Relaxed point defects in ZrTe2 (P-3m1)

Each is one defect in a periodic cell, named by the atoms that it adds and removes. Nearby atoms may have rearranged, and its site needn't be the most stable one. Unless it was free, the lattice is the bulk crystal's, which may come from another functional.

One Zr vacancy (Te36Zr17), relaxed in r2SCAN+rVV10:
53
Lattice="-11.9731 0 0 5.9865 -10.369 0 0 0 13.4463" pbc="T T T"
Zr -7.916 -7.012 0.007
Zr 0.006 -6.884 0.004
Zr -9.861 -3.643 0.007
Zr -6.001 -3.439 0.009
Zr 2.031 -10.366 0.07
Zr -2.066 -3.453 0.175
Te -10.419 -1.039 1.159
Te -2.011 -8.113 1.728
Te -5.946 -8.021 1.706
Te 1.998 -8.046 1.794
Te 0.038 -4.657 1.816
Te -7.933 -4.599 1.822
Te -4.044 -4.644 1.823
Te -6.111 -1.132 1.756
Te -2.142 -1.194 1.876
Te -3.984 -9.224 4.949
Te 0.01 -9.213 4.972
Te 3.999 -9.219 4.959
Te -5.979 -5.775 4.953
Te -1.979 -5.764 4.965
Te 1.998 -5.761 4.972
Te -7.983 -2.297 4.953
Te -3.975 -2.293 4.95
Te 0.007 -2.299 4.951
Zr -1.987 -10.361 6.736
Zr -7.968 -6.922 6.73
Zr -3.983 -6.918 6.725
Zr 0.012 -6.911 6.745
Zr -5.98 -3.458 6.714
Zr -1.994 -3.453 6.724
Zr -9.973 -3.449 6.73
Zr -11.964 0 6.73
Zr -3.977 -0.002 6.734
Te -5.975 -8.065 8.501
Te -2 -8.066 8.509
Te 2.017 -8.071 8.507
Te -7.97 -4.604 8.487
Te -3.986 -4.607 8.488
Te 0.007 -4.596 8.506
Te -5.979 -1.161 8.494
Te -1.98 -1.154 8.511
Te -9.973 -1.148 8.509
Te 0.07 -9.181 11.637
Te -3.868 -9.103 11.584
Te 1.976 -5.79 11.638
Te -7.946 -2.354 11.644
Te -5.991 -5.745 11.666
Te -1.937 -5.635 11.704
Te -3.928 -2.307 11.731
Te 3.946 -9.223 11.753
Te 0.136 -1.858 12.301
Zr -1.95 -10.299 13.284
Zr -3.999 -6.934 13.389
